Relaxed structures from a DFT study of gaseous P(CF3)2; name: bis(trifluoromethyl)phosphorus

They can include metastable forms and fragments. An ion may have rearranged or come apart. Learned potentials proposed many of the starting structures.

The neutral form of P(CF3)2 (2 C, 6 F and 1 P atoms, doublet), relaxed in ωB97X-D3(BJ):
9
pbc="F F F"
P 0.773 0.723 0.783
F 0.751 -0.937 -1.374
C 0.845 0.365 -1.072
F -0.114 1.014 -1.749
F 2.032 0.805 -1.531
F -1.192 0.005 2.385
C -0.776 -0.3 1.142
F -1.792 -0.056 0.303
F -0.527 -1.618 1.113

The cation of P(CF3)2 (2 C, 6 F and 1 P atoms, charge +1, singlet), relaxed in ωB97X-D3(BJ):
9
pbc="F F F"
P 0.768 -0.008 0.935
F 0.02 -0.523 -1.626
C 0.714 0.387 -0.954
F 0.145 1.582 -1.086
F 1.957 0.414 -1.386
F -1.813 0.932 0.927
C -1.097 -0.093 1.005
F -1.715 -1.144 1.286
F 1.02 -1.547 0.9

The anion of P(CF3)2 (2 C, 6 F and 1 P atoms, charge -1, singlet), relaxed in ωB97X-D3(BJ):
9
pbc="F F F"
P 1.202 0.556 -0.106
F -1.042 0.568 1.516
C -0.43 1.227 0.484
F -0.23 2.502 0.949
F -1.427 1.353 -0.448
F 0.185 -1.931 0.558
C 0.586 -1.155 -0.498
F 1.612 -1.861 -1.073
F -0.455 -1.259 -1.382
